Relaxed point defects in InNbO4 (P2/c)

Each is one defect in a periodic cell, named by the atoms that it adds and removes. Nearby atoms may have rearranged, and its site needn't be the most stable one. Unless it was free, the lattice is the bulk crystal's, which may come from another functional.

One interstitial Nb atom (In16Nb17O64, charge +5), loosely relaxed in r2SCAN+rVV10:
97
Lattice="9.6989 -5.775 0.0101 -9.6989 -5.775 -0.0101 0.1927 -5.775 -10.277" pbc="T T T"
O 1.524 -14.952 -9.955
O 1.553 -9.174 -9.985
O -3.293 -15.013 -9.878
O -3.482 -12.111 -9.913
O -3.377 -9.181 -9.908
O 1.331 -12.159 -9.806
O 6.227 -12.17 -9.797
O 1.366 -6.401 -9.813
Nb -2.255 -13.273 -9.096
In 0.21 -10.485 -9.056
In 0.238 -16.288 -9.012
Nb 2.603 -13.305 -8.999
In -4.739 -10.511 -9.002
Nb 2.597 -7.591 -8.998
In 4.994 -10.487 -8.941
Nb -2.241 -7.503 -8.922
O -5.865 -12.174 -8.205
O -1.026 -12.169 -8.205
O 3.871 -12.157 -8.188
O -1.12 -14.952 -8.106
O -6.026 -9.178 -8.058
O -1.203 -9.239 -8.132
O -1.013 -6.343 -8.104
O 3.651 -9.173 -8.013
O 1.529 -13.842 -7.438
O -3.272 -8.059 -7.357
O 1.522 -8.032 -7.361
O 6.354 -8.049 -7.407
O -3.539 -10.948 -7.274
O 1.275 -10.877 -7.249
O 6.215 -10.877 -7.18
O 1.286 -5.11 -7.199
Nb 7.434 -9.532 -6.653
Nb -2.233 -9.797 -6.584
Nb -7.101 -9.693 -6.522
Nb 2.485 -9.677 -6.477
In 0.158 -12.632 -6.443
In -4.707 -6.818 -6.444
In 0.138 -6.779 -6.353
In 4.891 -6.846 -6.413
O 3.765 -10.925 -5.734
O -5.95 -10.927 -5.636
O -1.046 -10.906 -5.632
O -6.006 -8.11 -5.455
O -1.224 -8.136 -5.467
O 8.379 -8.068 -5.477
O -1.116 -4.998 -5.455
O 3.67 -8.179 -5.305
O -8.237 -9.023 -5.035
O -3.426 -9.389 -4.903
O 6.342 -9.415 -4.756
O 1.476 -9.193 -4.813
O 1.323 -12.156 -4.715
O 6.07 -6.462 -4.656
O -3.492 -6.537 -4.624
O 1.212 -6.299 -4.588
In 4.509 -10.203 -3.971
In -4.864 -10.551 -3.854
In 0.171 -10.547 -3.884
Nb -2.347 -8.192 -3.867
Nb -7.112 -7.551 -3.928
Nb 7.351 -7.542 -3.859
Nb -2.332 -5.212 -3.877
Nb 2.421 -7.553 -3.811
In 0.522 -4.414 -3.728
O -1.061 -12.239 -3.076
O -1.195 -6.538 -3.108
O -5.903 -6.308 -3.14
O 3.685 -6.383 -3.009
O -1.331 -3.644 -2.97
O -6.175 -9.2 -2.926
O -1.268 -9.392 -2.831
O 3.538 -9.027 -2.705
O 1.334 -2.412 -2.423
O -3.465 -8.137 -2.263
O 1.314 -8.113 -2.28
O -3.573 -4.999 -2.292
O 6.325 -8.071 -2.242
O 1.255 -10.929 -2.1
O 6.052 -5.132 -2.094
O 1.25 -5.153 -1.97
In -4.827 -6.779 -1.38
In 4.85 -6.86 -1.282
In 0.023 -6.82 -1.286
In 0.112 -1.077 -1.316
Nb -2.461 -9.8 -1.151
Nb 2.404 -9.693 -1.215
Nb 2.533 -3.899 -1.24
Nb -2.432 -3.773 -1.076
O -1.156 -10.953 -0.46
O -5.977 -5.107 -0.54
O -1.207 -5.106 -0.538
O 3.737 -5.106 -0.469
O -1.416 -8.062 -0.38
O -6.21 -8.034 -0.371
O 3.478 -8.068 -0.285
O -1.35 -2.281 -0.324

One interstitial Nb atom (In16Nb17O64, charge +4, atomic moments summing to 0.9 μB), loosely relaxed in r2SCAN+rVV10:
97
Lattice="9.6989 -5.775 0.0101 -9.6989 -5.775 -0.0101 0.1927 -5.775 -10.277" pbc="T T T"
O 1.535 -14.959 -9.959
O 1.555 -9.18 -9.98
O -3.279 -15.012 -9.9
O -3.477 -12.116 -9.905
O -3.372 -9.189 -9.925
O 1.336 -12.154 -9.791
O 6.224 -12.184 -9.791
O 1.367 -6.399 -9.812
Nb -2.256 -13.295 -9.095
In 0.225 -16.283 -9.019
Nb 2.602 -13.315 -9.001
In -4.724 -10.507 -8.994
In 0.19 -10.478 -9.044
In 5.013 -10.477 -8.953
Nb 2.599 -7.593 -9.001
Nb -2.242 -7.521 -8.919
O -5.865 -12.174 -8.204
O -1.022 -12.185 -8.21
O 3.866 -12.153 -8.208
O -1.125 -14.964 -8.086
O -6.03 -9.182 -8.051
O -1.22 -9.238 -8.112
O -1.018 -6.344 -8.11
O 3.647 -9.179 -8.02
O 1.528 -13.839 -7.43
O -3.301 -8.065 -7.376
O 6.347 -8.059 -7.406
O 1.517 -8.028 -7.368
O -3.54 -10.948 -7.266
O 1.265 -10.875 -7.248
O 6.2 -10.878 -7.182
O 1.28 -5.106 -7.205
Nb 7.42 -9.545 -6.632
Nb -2.257 -9.784 -6.528
Nb -7.112 -9.695 -6.508
Nb 2.473 -9.671 -6.479
In -4.735 -6.832 -6.462
In 0.149 -12.629 -6.439
In 0.135 -6.778 -6.361
In 4.9 -6.839 -6.413
O 3.735 -10.932 -5.749
O -5.942 -10.915 -5.633
O -1.046 -10.919 -5.633
O -6.045 -8.106 -5.458
O -1.228 -8.123 -5.489
O 8.383 -8.073 -5.477
O -1.125 -5.022 -5.454
O 3.672 -8.179 -5.324
O -8.256 -9.05 -5.012
O -3.402 -9.368 -4.901
O 6.343 -9.405 -4.755
O 1.476 -9.196 -4.812
O 1.3 -12.152 -4.698
O -3.618 -6.533 -4.651
O 6.071 -6.469 -4.656
O 1.243 -6.311 -4.612
In 4.526 -10.25 -3.99
In -4.823 -10.517 -3.861
In 0.132 -10.516 -3.875
Nb -2.346 -8.01 -3.869
Nb -7.141 -7.557 -3.92
Nb 7.352 -7.555 -3.857
Nb -2.341 -5.249 -3.87
Nb 2.45 -7.556 -3.816
In 0.491 -4.465 -3.723
O -1.062 -12.244 -3.072
O -1.076 -6.536 -3.078
O -5.938 -6.316 -3.118
O 3.708 -6.377 -3.027
O -1.333 -3.632 -2.97
O -6.169 -9.199 -2.924
O -1.291 -9.369 -2.835
O 3.562 -9.052 -2.727
O 1.331 -2.411 -2.405
O 1.355 -8.107 -2.275
O -3.565 -5.022 -2.284
O -3.464 -8.126 -2.245
O 6.324 -8.073 -2.238
O 1.249 -10.916 -2.102
O 6.053 -5.145 -2.092
O 1.276 -5.159 -1.969
In -4.823 -6.78 -1.373
In 4.86 -6.853 -1.286
In 0.047 -6.832 -1.271
In 0.106 -1.066 -1.314
Nb -2.435 -9.784 -1.209
Nb 2.42 -9.695 -1.229
Nb 2.539 -3.897 -1.243
Nb -2.413 -3.775 -1.092
O -1.152 -10.948 -0.47
O -5.969 -5.104 -0.532
O -1.191 -5.103 -0.538
O 3.746 -5.101 -0.472
O -1.388 -8.066 -0.358
O -6.208 -8.028 -0.367
O 3.481 -8.063 -0.295
O -1.341 -2.284 -0.321

One interstitial In atom (In17Nb16O64, charge +3), loosely relaxed in r2SCAN+rVV10:
97
Lattice="9.6989 -5.775 0.0101 -9.6989 -5.775 -0.0101 0.1927 -5.775 -10.277" pbc="T T T"
O 1.547 -9.197 -9.977
O 1.53 -14.969 -9.94
O -3.5 -12.143 -9.869
O 6.405 -9.257 -9.871
O -3.372 -9.193 -9.906
O 1.32 -12.183 -9.813
O 6.214 -12.178 -9.78
O 1.357 -6.419 -9.801
Nb -2.262 -13.309 -9.069
In 0.187 -10.496 -9.057
In 0.222 -16.293 -9.004
Nb 2.593 -13.321 -8.992
In -4.735 -10.517 -8.989
Nb 2.594 -7.607 -8.992
In 4.999 -10.495 -8.927
Nb -2.252 -7.535 -8.925
O -5.868 -12.194 -8.191
O -1.028 -12.177 -8.204
O 3.866 -12.181 -8.171
O -1.138 -14.967 -8.086
O -1.218 -9.257 -8.112
O -6.039 -9.191 -8.05
O -1.012 -6.369 -8.127
O 3.642 -9.195 -8.004
O 1.52 -13.847 -7.417
O -3.302 -8.081 -7.365
O 1.5 -8.054 -7.369
O 6.36 -8.07 -7.407
O -3.549 -10.947 -7.258
O 1.272 -10.886 -7.255
O 6.208 -10.897 -7.163
O 1.305 -5.12 -7.212
Nb 7.45 -9.583 -6.593
Nb -2.246 -9.791 -6.536
Nb -7.106 -9.702 -6.494
Nb 2.48 -9.686 -6.457
In 0.144 -12.625 -6.442
In 4.921 -6.863 -6.409
In -4.704 -6.835 -6.407
In 0.12 -6.792 -6.359
O 3.745 -10.932 -5.709
O -5.923 -10.92 -5.641
O -1.049 -10.927 -5.625
O -1.241 -8.157 -5.5
O 8.38 -8.058 -5.473
O -1.024 -4.999 -5.543
O 3.63 -8.158 -5.356
O -6.045 -8.114 -5.447
O -8.235 -9.098 -4.967
O -3.389 -9.38 -4.874
O 6.276 -9.322 -4.784
O 1.462 -9.224 -4.806
O 1.286 -12.175 -4.693
O -3.621 -6.613 -4.562
O 6.069 -6.455 -4.648
O 1.283 -6.354 -4.643
In -4.833 -10.534 -3.856
In 0.128 -10.535 -3.861
In 4.571 -10.336 -3.92
Nb -2.351 -8.036 -3.859
Nb -7.169 -7.589 -3.903
In -2.354 -5.139 -3.86
Nb 2.464 -7.588 -3.813
Nb 7.347 -7.556 -3.849
In 0.419 -4.568 -3.789
O -1.08 -6.609 -3.159
O -1.073 -12.23 -3.061
O -5.987 -6.35 -3.077
O 3.707 -6.397 -3.015
O -6.164 -9.221 -2.909
O -1.284 -3.549 -2.924
O -1.314 -9.379 -2.843
O 3.533 -9.094 -2.744
O 1.341 -8.113 -2.268
O 1.367 -2.38 -2.347
O -3.459 -8.153 -2.216
O 6.315 -8.056 -2.224
O -3.682 -4.996 -2.176
O 1.219 -10.919 -2.075
O 6.043 -5.15 -2.081
O 1.248 -5.156 -1.998
In -4.825 -6.79 -1.36
In -0.004 -6.834 -1.311
In 4.849 -6.848 -1.266
Nb 2.513 -3.911 -1.251
In 0.072 -1.087 -1.296
Nb -2.458 -9.788 -1.181
Nb 2.401 -9.702 -1.22
Nb -2.455 -3.807 -1.114
O -1.156 -10.946 -0.459
O -6.01 -5.12 -0.503
O -1.214 -5.121 -0.543
O 3.722 -5.11 -0.451
O -1.402 -8.081 -0.35
O 3.475 -8.071 -0.287
O -1.365 -2.295 -0.3
O 3.496 -2.278 -0.336

One interstitial In atom (In17Nb16O64, charge +1), loosely relaxed in r2SCAN+rVV10:
97
Lattice="9.6989 -5.775 0.0101 -9.6989 -5.775 -0.0101 0.1927 -5.775 -10.277" pbc="T T T"
O 1.576 -9.181 -9.98
O -3.269 -15.037 -9.905
O 1.518 -14.957 -9.926
O -3.357 -9.15 -9.873
O -3.552 -12.199 -9.814
O 1.344 -12.163 -9.805
O 6.197 -12.178 -9.78
O 1.377 -6.378 -9.779
Nb -2.226 -13.292 -9.084
In 0.199 -16.263 -8.98
Nb 2.586 -13.333 -8.993
In -4.706 -10.515 -9.003
In 5.005 -10.472 -8.95
In 0.194 -10.429 -9.035
Nb 2.625 -7.576 -9.001
Nb -2.267 -7.535 -8.912
O 3.873 -12.182 -8.217
O -1.015 -12.12 -8.232
O -1.094 -14.874 -8.084
O -5.871 -12.18 -8.145
O -1.198 -9.207 -8.063
O -1.045 -6.317 -8.121
O -6.03 -9.216 -8.038
O 3.657 -9.17 -8
O 6.374 -8.037 -7.49
O 1.557 -13.857 -7.391
O 1.48 -8.038 -7.407
O -3.542 -10.958 -7.261
O 1.256 -10.869 -7.265
O -3.293 -8.092 -7.333
O 6.183 -10.876 -7.178
O 1.27 -5.104 -7.178
Nb 7.45 -9.562 -6.586
In 0.161 -12.619 -6.487
Nb -2.256 -9.817 -6.502
Nb -7.088 -9.735 -6.461
Nb 2.456 -9.651 -6.472
In 4.971 -6.911 -6.385
In -4.736 -6.831 -6.442
In 0.074 -6.796 -6.396
O 3.631 -10.986 -5.808
O -5.9 -10.959 -5.632
O -1.027 -10.984 -5.647
O -1.11 -8.249 -5.46
O -6.047 -8.145 -5.454
O -1.177 -5.075 -5.508
O 8.562 -8.099 -5.44
O 3.619 -8.168 -5.329
O 6.318 -8.986 -5.086
O -8.171 -9.223 -4.874
O -3.277 -9.493 -4.834
O 1.488 -9.245 -4.771
O 1.299 -12.211 -4.704
O -3.537 -6.925 -4.719
O 1.217 -6.386 -4.663
O 6.105 -6.405 -4.635
In 4.459 -10.19 -4.043
In 0.129 -10.577 -3.887
Nb -2.238 -8.007 -3.86
Nb -7.166 -7.609 -3.896
Nb 7.38 -7.561 -3.893
In -2.754 -5.127 -3.862
In 0.217 -4.623 -3.855
In -4.809 -10.516 -3.847
Nb 2.409 -7.56 -3.785
O -1.037 -12.255 -3.052
O -1.171 -6.48 -3.146
O -5.987 -6.39 -3.074
O 3.698 -6.389 -3.024
O -1.415 -3.594 -2.981
O -6.115 -9.207 -2.868
O -1.264 -9.425 -2.827
O 3.464 -9.058 -2.707
O 6.294 -8.088 -2.274
O 1.377 -2.354 -2.31
O -3.42 -8.183 -2.234
O 1.294 -8.064 -2.247
O 1.222 -10.91 -2.083
O 6.047 -5.177 -2.065
O 1.229 -5.128 -2.081
O -3.551 -5.136 -1.775
In -4.82 -6.837 -1.369
In 4.858 -6.867 -1.278
In -0.028 -6.765 -1.301
Nb 2.483 -3.922 -1.28
In 0.079 -1.062 -1.266
Nb -2.444 -9.79 -1.208
Nb 2.396 -9.712 -1.204
Nb -2.419 -3.799 -1.115
O -6.043 -5.139 -0.478
O -1.108 -5.056 -0.507
O 3.709 -5.109 -0.471
O -1.143 -10.936 -0.444
O -1.383 -8.072 -0.382
O 3.48 -8.078 -0.281
O 3.509 -2.285 -0.324
O -1.326 -2.253 -0.232

One interstitial In atom (In17Nb16O64, charge +2, atomic moments summing to 0.9 μB), loosely relaxed in r2SCAN+rVV10:
97
Lattice="9.6989 -5.775 0.0101 -9.6989 -5.775 -0.0101 0.1927 -5.775 -10.277" pbc="T T T"
O 1.551 -9.192 -9.977
O -3.3 -15.024 -9.899
O 1.526 -14.968 -9.937
O -3.489 -12.135 -9.879
O -3.382 -9.157 -9.887
O 1.328 -12.176 -9.812
O 6.209 -12.158 -9.78
O 1.358 -6.407 -9.797
Nb -2.252 -13.307 -9.066
In 0.18 -10.485 -9.057
In 0.204 -16.283 -8.99
Nb 2.594 -13.32 -8.992
In -4.715 -10.507 -9.004
Nb 2.594 -7.596 -8.992
In 5.008 -10.484 -8.924
Nb -2.263 -7.532 -8.926
O -5.87 -12.181 -8.197
O -1.023 -12.156 -8.203
O 3.859 -12.175 -8.172
O -1.126 -14.931 -8.106
O -6.034 -9.191 -8.054
O -1.211 -9.249 -8.095
O -1.021 -6.361 -8.118
O 3.638 -9.189 -8.004
O 6.341 -8.061 -7.453
O 1.527 -13.844 -7.414
O 1.5 -8.045 -7.367
O -3.549 -10.951 -7.261
O 1.275 -10.884 -7.255
O -3.302 -8.087 -7.349
O 6.181 -10.904 -7.161
O 1.311 -5.119 -7.209
Nb 7.435 -9.584 -6.597
Nb -2.249 -9.796 -6.533
Nb -7.097 -9.706 -6.499
Nb 2.481 -9.684 -6.454
In 0.137 -12.628 -6.447
In 4.93 -6.87 -6.421
In -4.701 -6.83 -6.411
In 0.106 -6.787 -6.357
O 3.736 -10.931 -5.698
O -5.92 -10.927 -5.641
O -1.045 -10.935 -5.623
O -1.23 -8.174 -5.492
O 8.393 -8.065 -5.464
O -1.023 -5.019 -5.542
O 3.631 -8.156 -5.354
O -6.037 -8.115 -5.448
O -8.223 -9.104 -4.97
O -3.385 -9.403 -4.876
O 6.276 -9.317 -4.794
O 1.459 -9.225 -4.805
O 1.287 -12.18 -4.695
O 6.068 -6.464 -4.654
O -3.617 -6.632 -4.569
O 1.282 -6.356 -4.64
In -4.827 -10.542 -3.856
In 0.123 -10.543 -3.861
In 4.583 -10.33 -3.911
Nb -2.351 -8.034 -3.86
Nb -7.165 -7.591 -3.904
In -2.355 -5.141 -3.861
Nb 2.461 -7.59 -3.811
Nb 7.346 -7.566 -3.849
In 0.408 -4.56 -3.797
O -1.085 -6.627 -3.152
O -1.072 -12.24 -3.054
O -5.986 -6.355 -3.079
O 3.707 -6.402 -3.012
O -6.162 -9.224 -2.91
O -1.284 -3.544 -2.917
O -1.319 -9.402 -2.841
O 3.52 -9.099 -2.744
O 1.333 -8.114 -2.267
O 1.365 -2.379 -2.348
O -3.471 -8.171 -2.225
O 6.3 -8.064 -2.234
O -3.684 -5.017 -2.177
O 1.216 -10.926 -2.075
O 6.039 -5.159 -2.083
O 1.257 -5.155 -2.009
In -4.81 -6.786 -1.363
In 4.858 -6.851 -1.26
In -0.006 -6.828 -1.306
Nb 2.513 -3.909 -1.252
In 0.063 -1.095 -1.285
Nb -2.455 -9.793 -1.185
Nb 2.394 -9.706 -1.216
Nb -2.44 -3.809 -1.112
O -1.155 -10.95 -0.456
O -6.015 -5.119 -0.506
O -1.185 -5.126 -0.544
O -1.404 -8.086 -0.367
O 3.721 -5.107 -0.449
O 3.469 -8.068 -0.292
O -1.351 -2.283 -0.254
O 3.494 -2.268 -0.339

O in place of one Nb atom (In16Nb15O65, charge +1, atomic moments summing to 1.6 μB), loosely relaxed in r2SCAN+rVV10:
96
Lattice="9.6989 -5.775 0.0101 -9.6989 -5.775 -0.0101 0.1927 -5.775 -10.277" pbc="T T T"
O 1.508 -15.01 -10.112
O -3.272 -14.953 -10.006
O -3.267 -9.245 -9.978
O 1.554 -9.223 -9.969
O -3.473 -12.171 -9.797
O 1.346 -6.405 -9.79
O 6.134 -12.178 -9.729
O 1.722 -12.073 -9.671
In 0.208 -16.189 -9
Nb -2.244 -13.363 -8.998
O 2.607 -12.814 -8.974
In -4.705 -10.45 -9.047
In 5.034 -10.379 -9.047
Nb -2.264 -7.573 -8.997
Nb 2.597 -7.583 -9
In 0.151 -10.369 -8.934
O -0.942 -12.181 -8.26
O 3.481 -12.059 -8.278
O -5.864 -12.168 -8.205
O -1.03 -6.387 -8.196
O -1.228 -15.021 -8.013
O -1.244 -9.169 -7.98
O 3.639 -9.216 -8.017
O -5.958 -9.175 -7.848
O 1.286 -14.112 -7.399
O -3.412 -8.087 -7.416
O 1.486 -8.105 -7.423
O 6.359 -8.093 -7.41
O -3.575 -10.88 -7.258
O 1.264 -10.9 -7.2
O 6.056 -10.914 -7.241
O 1.307 -5.157 -7.227
In 0.093 -12.616 -6.444
Nb 7.368 -9.759 -6.423
Nb -2.344 -9.709 -6.408
Nb 2.54 -9.71 -6.429
In -4.779 -6.866 -6.443
In 0.105 -6.865 -6.434
In 4.984 -6.837 -6.44
Nb -7.217 -9.757 -6.323
O -1.092 -10.915 -5.65
O 3.771 -10.946 -5.666
O -5.899 -10.917 -5.616
O -1.079 -5.153 -5.619
O -6.201 -8.075 -5.49
O 3.602 -8.102 -5.472
O 8.42 -8.126 -5.465
O -1.286 -8.092 -5.449
O 6.292 -9.255 -4.834
O -3.428 -9.222 -4.826
O 1.447 -9.238 -4.841
O 1.225 -12.23 -4.676
O -3.61 -6.424 -4.677
O 1.258 -6.446 -4.659
O 6.108 -6.433 -4.653
O 1.434 -3.506 -4.745
In 0.065 -10.504 -3.885
In 4.912 -10.502 -3.856
Nb -2.358 -7.588 -3.851
Nb 2.537 -7.63 -3.86
Nb 7.346 -7.633 -3.854
In -4.758 -10.502 -3.831
Nb -7.23 -7.594 -3.827
In 0.058 -4.793 -3.808
O -1.114 -12.213 -3.072
O -5.942 -6.445 -3.07
O 3.768 -6.432 -3.056
O -1.096 -6.458 -3.002
O 3.527 -9.256 -2.927
O -6.167 -9.244 -2.899
O -1.293 -9.239 -2.897
O -1.285 -3.48 -2.875
O -3.443 -8.104 -2.272
O 1.474 -8.084 -2.23
O 6.285 -8.126 -2.242
O 1.396 -2.335 -2.235
O 1.215 -10.974 -2.148
O -3.61 -5.147 -2.089
O 6.079 -5.148 -2.058
O 1.224 -5.19 -2.017
Nb 2.405 -9.762 -1.273
Nb -2.366 -9.718 -1.308
In -4.808 -6.855 -1.283
In 4.899 -6.85 -1.278
Nb -2.358 -3.982 -1.279
Nb 2.46 -3.945 -1.28
In 0.01 -1.057 -1.281
In 0.093 -6.901 -1.227
O -1.157 -10.906 -0.47
O -6.011 -5.193 -0.5
O -1.051 -5.144 -0.46
O 3.729 -5.135 -0.508
O 3.763 -8.354 -0.306
O -1.312 -8.1 -0.299
O -1.356 -2.312 -0.294
O 3.516 -2.342 -0.292

O in place of one Nb atom (In16Nb15O65, charge +3), loosely relaxed in r2SCAN+rVV10:
96
Lattice="9.6989 -5.775 0.0101 -9.6989 -5.775 -0.0101 0.1927 -5.775 -10.277" pbc="T T T"
O 1.435 -14.884 -10.145
O -3.112 -14.967 -9.892
O 1.566 -12.594 -9.91
O 1.617 -9.302 -9.937
O -3.327 -9.199 -9.949
O 1.381 -6.437 -9.858
O -3.481 -12.115 -9.778
O 6.042 -12.172 -9.674
O 2.166 -13.662 -9.572
Nb -2.179 -13.218 -9.074
In 5.047 -10.307 -9.069
In 0.244 -16.394 -8.983
In -4.807 -10.308 -8.968
In 0.118 -10.304 -8.957
Nb -2.325 -7.562 -8.97
Nb 2.63 -7.581 -8.994
O -5.858 -12.124 -8.226
O -0.906 -12.063 -8.23
O -1.073 -6.374 -8.177
O -1.26 -9.13 -7.976
O -0.744 -14.832 -7.883
O -6.174 -9.177 -7.862
O 3.881 -8.997 -7.945
O 2.924 -11.412 -7.756
O 0.599 -14.308 -7.503
O 1.49 -8.25 -7.485
O 1.522 -11.166 -7.376
O -3.437 -8.07 -7.376
O 6.575 -8.082 -7.425
O -3.565 -10.879 -7.263
O 1.364 -5.33 -7.259
O 6.048 -10.852 -7.225
Nb 2.778 -9.709 -6.452
In 0.123 -6.936 -6.453
In 5.039 -6.854 -6.515
In 0.038 -12.629 -6.354
Nb -7.155 -9.845 -6.416
Nb -2.357 -9.707 -6.405
In -4.838 -6.828 -6.441
Nb 7.332 -9.707 -6.32
O -1.002 -10.86 -5.698
O -1.072 -5.129 -5.686
O -5.924 -10.991 -5.595
O 3.85 -10.902 -5.467
O -6.217 -8.065 -5.503
O 3.663 -8.107 -5.501
O -1.268 -8.112 -5.438
O 8.397 -8.128 -5.355
O 1.53 -9.255 -4.922
O -3.404 -9.272 -4.795
O 6.295 -9.288 -4.781
O -8.261 -9.227 -4.839
O 1.231 -12.188 -4.659
O -3.615 -6.468 -4.689
O 1.246 -6.42 -4.682
O 6.105 -6.449 -4.683
In 0.106 -10.43 -3.903
Nb -7.224 -7.61 -3.862
Nb -2.38 -7.621 -3.864
Nb 2.508 -7.587 -3.933
In 0.039 -4.671 -3.89
In 5.002 -10.587 -3.763
In -4.775 -10.546 -3.833
Nb 7.321 -7.579 -3.773
O -1.134 -12.134 -3.062
O -1.144 -6.364 -3.142
O 3.748 -6.458 -3.035
O -5.98 -6.449 -3.002
O -6.156 -9.253 -2.904
O -1.247 -9.193 -2.864
O 3.616 -9.248 -2.922
O -1.317 -3.435 -2.829
O 1.458 -8.111 -2.34
O -3.422 -8.096 -2.231
O 6.229 -8.091 -2.196
O 1.393 -2.349 -2.241
O 1.189 -10.904 -2.1
O 1.197 -5.173 -2.081
O -3.605 -5.161 -2.017
O 6.065 -5.124 -2.017
In -0.005 -6.873 -1.46
Nb 2.544 -9.771 -1.442
Nb -2.347 -9.712 -1.302
Nb 2.443 -3.966 -1.324
In -0.001 -1.077 -1.316
In -4.821 -6.865 -1.248
In 4.823 -6.835 -1.223
Nb -2.378 -3.945 -1.234
O -1.103 -10.881 -0.459
O -6.014 -5.145 -0.483
O -1.079 -5.131 -0.467
O 3.673 -5.145 -0.439
O 3.477 -8.241 -0.27
O -1.308 -8.024 -0.343
O 3.538 -2.376 -0.268
O -1.379 -2.288 -0.261

O in place of one Nb atom (In16Nb15O65, charge -1, atomic moments summing to 1.7 μB), loosely relaxed in r2SCAN+rVV10:
96
Lattice="9.6989 -5.775 0.0101 -9.6989 -5.775 -0.0101 0.1927 -5.775 -10.277" pbc="T T T"
O -3.304 -14.952 -10.005
O 1.408 -15.025 -10.038
O -3.218 -9.268 -9.962
O 1.544 -9.228 -9.975
O -3.487 -12.173 -9.794
O 1.316 -6.433 -9.759
O 6.141 -12.194 -9.731
O 1.682 -12.057 -9.693
In 5.017 -10.409 -9.056
Nb -2.264 -13.365 -8.992
O 2.564 -12.812 -8.984
In -4.713 -10.427 -9.04
Nb -2.244 -7.592 -9.019
Nb 2.604 -7.578 -9.006
In 0.175 -16.232 -8.947
In 0.15 -10.385 -8.946
O 3.459 -12.064 -8.284
O -5.854 -12.188 -8.189
O -0.967 -12.182 -8.246
O -1.03 -6.408 -8.18
O -1.299 -15.046 -8.035
O -1.228 -9.175 -7.98
O 3.63 -9.23 -8.044
O -5.991 -9.242 -7.911
O -3.379 -8.077 -7.421
O 1.482 -8.117 -7.449
O 6.332 -8.085 -7.397
O 1.231 -14.091 -7.189
O -3.538 -10.889 -7.249
O 1.242 -10.891 -7.207
O 6.034 -10.921 -7.245
O 1.318 -5.2 -7.214
Nb -7.077 -9.763 -6.492
In -4.796 -6.894 -6.474
In 0.049 -12.548 -6.395
Nb 7.34 -9.759 -6.421
Nb -2.344 -9.689 -6.399
Nb 2.534 -9.708 -6.449
In 0.135 -6.864 -6.418
In 4.978 -6.82 -6.417
O 3.757 -10.963 -5.701
O -5.909 -10.962 -5.572
O -1.082 -10.856 -5.586
O -1.094 -5.141 -5.633
O -6.147 -8.11 -5.474
O 3.59 -8.113 -5.507
O 8.396 -8.116 -5.475
O -1.304 -8.055 -5.447
O 1.405 -9.207 -4.914
O -8.245 -9.256 -4.827
O 6.269 -9.258 -4.828
O -3.44 -9.219 -4.824
O 1.235 -12.2 -4.66
O -3.622 -6.421 -4.701
O 1.242 -6.475 -4.639
O 6.12 -6.432 -4.642
In 4.874 -10.526 -3.872
Nb 2.545 -7.673 -3.852
Nb -7.244 -7.63 -3.87
Nb -2.375 -7.573 -3.851
In 0.109 -4.769 -3.865
In -4.782 -10.506 -3.832
In 0.134 -10.457 -3.807
Nb 7.358 -7.632 -3.847
O -1.109 -12.206 -3.079
O -5.932 -6.49 -3.106
O 3.768 -6.454 -3.062
O 3.451 -9.302 -3.024
O -1.118 -6.425 -3.021
O -6.178 -9.257 -2.893
O -1.329 -9.226 -2.9
O -1.276 -3.499 -2.905
O -3.467 -8.079 -2.269
O 1.398 -8.1 -2.278
O 1.385 -2.349 -2.254
O 6.304 -8.124 -2.243
O 1.238 -10.911 -2.104
O -3.625 -5.124 -2.093
O 6.067 -5.144 -2.062
O 1.211 -5.188 -2.037
Nb -2.387 -9.705 -1.304
In 4.887 -6.868 -1.278
In -4.849 -6.828 -1.286
Nb -2.349 -3.97 -1.303
Nb 2.441 -3.947 -1.284
In 0.066 -0.984 -1.302
In 0.075 -6.893 -1.25
Nb 2.468 -9.597 -1.11
O -1.202 -10.901 -0.455
O 3.662 -8.275 -0.507
O -6.05 -5.236 -0.456
O -1.053 -5.143 -0.472
O 3.729 -5.123 -0.524
O -1.354 -8.068 -0.313
O -1.334 -2.285 -0.331
O 3.503 -2.35 -0.302
